Relaxed structures: Fm-3m Pt(100) on P6/mmm VB2(10-11)

9 cells of Pt(100) on 6 of VB2(10-11), with [011] along [2-1-1-3]; the film is strained by +3.0% and −1.1% in the plane and −1.4% along its normal. The learned potential PET-MAD placed the film on the substrate, for up to three pairs of terminations. DFT then relaxed up to 6 Å on each side of the interface, with the rest of the substrate held and the rest of the film rigid, and the same atoms of each slab alone.

The interface (B72Pt54V36), relaxed in r2SCAN+rVV10:
162
Lattice="-2.9856 -7.9332 0 8.9568 0 0 0 0 35.84" pbc="T T F"
B 0.001 -6.72 6.999
B 2.987 -6.72 6.999
B 5.972 -6.72 6.999
B 1.494 -2.754 6.999
B 4.479 -2.754 6.999
B 7.465 -2.754 6.999
B -1.492 -6.083 7.424
B 1.493 -6.083 7.424
B 4.479 -6.083 7.424
V 0 -4.371 7.421
V 2.985 -4.371 7.421
V 5.971 -4.371 7.421
B 0 -2.117 7.424
B 2.986 -2.117 7.424
B 5.971 -2.117 7.424
V 1.493 -0.404 7.421
V 4.478 -0.404 7.421
V 7.464 -0.404 7.421
B -1.493 -5.028 8.922
B 1.493 -5.028 8.922
B 4.479 -5.028 8.922
B 0 -1.061 8.922
B 2.986 -1.061 8.922
B 5.971 -1.061 8.922
V 0.001 -6.725 9.294
V 2.986 -6.725 9.294
V 5.972 -6.725 9.294
V 1.494 -2.759 9.294
V 4.479 -2.759 9.294
V 7.465 -2.759 9.294
B 0 -4.462 9.585
B 2.986 -4.462 9.585
B 5.971 -4.462 9.585
B 1.493 -0.495 9.585
B 4.479 -0.495 9.585
B 7.464 -0.495 9.585
B -1.493 -7.311 10.897
B 1.492 -7.311 10.897
B 4.478 -7.311 10.897
B 0 -3.344 10.897
B 2.985 -3.344 10.897
B 5.971 -3.344 10.897
V -1.493 -5.056 11.218
V 1.493 -5.056 11.218
V 4.478 -5.056 11.218
V 0 -1.09 11.218
V 2.986 -1.09 11.218
V 5.971 -1.09 11.218
B 0 -6.759 11.545
B 2.986 -6.759 11.545
B 5.971 -6.759 11.545
B 1.493 -2.792 11.545
B 4.478 -2.792 11.545
B 7.464 -2.792 11.545
B 0 -5.635 12.852
B 2.986 -5.635 12.852
B 5.971 -5.635 12.852
B 1.493 -1.668 12.852
B 4.478 -1.668 12.852
B 7.464 -1.668 12.852
V -1.49 -7.336 13.161
V 1.488 -7.34 13.164
V 4.474 -7.338 13.158
V -0.007 -3.374 13.162
V 2.985 -3.369 13.158
V 5.972 -3.369 13.165
B -1.495 -5.077 13.512
B 1.493 -5.08 13.503
B 4.478 -5.076 13.505
B 0 -1.112 13.503
B 2.984 -1.11 13.51
B 5.97 -1.112 13.506
B 0.005 -7.916 14.824
B 2.982 -7.914 14.806
B 5.968 -7.903 14.787
B 7.463 -3.953 14.829
B 1.487 -3.938 14.788
B 4.481 -3.941 14.803
V 0.004 -5.649 15.127
V 5.955 -5.642 15.127
V 1.475 -1.677 15.149
V 4.476 -1.681 15.128
V 7.463 -1.679 15.143
V 2.977 -5.644 15.157
B -1.485 -7.352 15.466
B 1.5 -7.348 15.487
B 4.466 -7.345 15.468
B -0.007 -3.38 15.48
B 2.981 -3.379 15.458
B 5.982 -3.387 15.491
B -1.492 -6.257 16.846
B 4.464 -6.277 16.877
B 1.512 -6.241 16.862
V 1.511 -4.008 16.94
B -0.001 -2.288 16.866
B 2.975 -2.302 16.855
B 5.988 -2.282 16.867
V 0.021 -0.033 16.936
V 4.486 -4.015 16.97
V 5.978 -0.067 16.987
V 3.001 -0.037 17.04
V -1.486 -4.028 17.061
B 5.973 -5.717 17.445
B 0.024 -5.642 17.401
B 4.487 -1.723 17.418
B 1.49 -1.746 17.54
B 7.509 -1.6 17.462
B 3.003 -5.619 17.557
Pt 4.591 -7.539 19.105
Pt 1.853 -6.716 19.07
Pt 0.25 -3.099 19.062
Pt 6.479 -2.258 19.133
Pt 2.973 -4.057 19.154
Pt 1.333 -0.432 19.201
Pt -0.77 -5.723 19.284
Pt 5.614 -4.85 19.282
Pt 3.87 -1.36 19.343
Pt 8.38 -1.334 21.143
Pt 0.099 -7.467 21.23
Pt 6.366 -6.662 21.212
Pt 3.727 -5.784 21.169
Pt 1.105 -4.851 21.163
Pt 7.418 -3.928 21.202
Pt 4.71 -3.112 21.238
Pt 2.046 -2.264 21.191
Pt 5.754 -0.449 21.187
Pt 4.558 -7.511 23.132
Pt 1.906 -6.619 23.132
Pt -0.756 -5.727 23.127
Pt 5.556 -4.864 23.124
Pt 2.898 -3.997 23.133
Pt 0.248 -3.085 23.13
Pt 6.544 -2.214 23.13
Pt 3.885 -1.325 23.13
Pt 1.242 -0.46 23.127
Pt 0.077 -7.504 25.043
Pt 6.38 -6.622 25.043
Pt 3.726 -5.741 25.043
Pt 1.072 -4.859 25.043
Pt 7.375 -3.978 25.043
Pt 4.721 -3.096 25.043
Pt 2.068 -2.215 25.043
Pt 8.37 -1.334 25.043
Pt 5.717 -0.452 25.043
Pt 4.556 -7.504 26.976
Pt 1.902 -6.622 26.976
Pt -0.752 -5.741 26.976
Pt 5.551 -4.86 26.976
Pt 2.897 -3.978 26.976
Pt 0.243 -3.097 26.976
Pt 6.546 -2.215 26.976
Pt 3.892 -1.334 26.976
Pt 1.239 -0.452 26.976
Pt 0.078 -7.503 28.861
Pt 6.381 -6.621 28.861
Pt 3.727 -5.74 28.861
Pt 1.074 -4.859 28.861
Pt 7.377 -3.977 28.861
Pt 4.723 -3.096 28.861
Pt 2.069 -2.214 28.861
Pt 8.372 -1.333 28.861
Pt 5.718 -0.451 28.861

The strained slab of Fm-3m Pt(100) alone (Pt54), relaxed in r2SCAN+rVV10:
54
Lattice="-2.9856 -7.9332 0 8.9568 0 0 0 0 23.04" pbc="T T F"
Pt 4.534 -7.493 6.76
Pt 1.88 -6.612 6.76
Pt -0.774 -5.73 6.76
Pt 5.53 -4.849 6.76
Pt 2.875 -3.967 6.76
Pt 0.222 -3.086 6.76
Pt 6.525 -2.204 6.76
Pt 3.871 -1.323 6.76
Pt 1.217 -0.442 6.76
Pt 0.054 -7.493 8.647
Pt 6.357 -6.612 8.647
Pt 3.704 -5.731 8.647
Pt 1.05 -4.849 8.647
Pt 7.352 -3.967 8.647
Pt 4.698 -3.086 8.647
Pt 2.045 -2.205 8.647
Pt 8.348 -1.323 8.647
Pt 5.694 -0.442 8.647
Pt 4.53 -7.495 10.565
Pt 1.876 -6.613 10.565
Pt -0.778 -5.732 10.565
Pt 5.525 -4.85 10.565
Pt 2.871 -3.969 10.565
Pt 0.217 -3.087 10.565
Pt 6.52 -2.206 10.565
Pt 3.866 -1.324 10.565
Pt 1.212 -0.443 10.565
Pt 0.05 -7.495 12.485
Pt 6.353 -6.614 12.485
Pt 3.699 -5.732 12.485
Pt 1.045 -4.851 12.485
Pt 7.348 -3.969 12.485
Pt 4.694 -3.088 12.485
Pt 2.04 -2.206 12.485
Pt 8.343 -1.325 12.485
Pt 5.689 -0.443 12.485
Pt 4.529 -7.495 14.418
Pt 1.875 -6.614 14.418
Pt -0.779 -5.732 14.418
Pt 5.524 -4.851 14.418
Pt 2.87 -3.969 14.418
Pt 0.216 -3.088 14.418
Pt 6.519 -2.207 14.418
Pt 3.865 -1.325 14.418
Pt 1.211 -0.444 14.418
Pt 0.051 -7.494 16.303
Pt 6.354 -6.613 16.303
Pt 3.7 -5.731 16.303
Pt 1.046 -4.85 16.303
Pt 7.349 -3.968 16.303
Pt 4.696 -3.087 16.303
Pt 2.042 -2.205 16.303
Pt 8.345 -1.324 16.303
Pt 5.691 -0.442 16.303
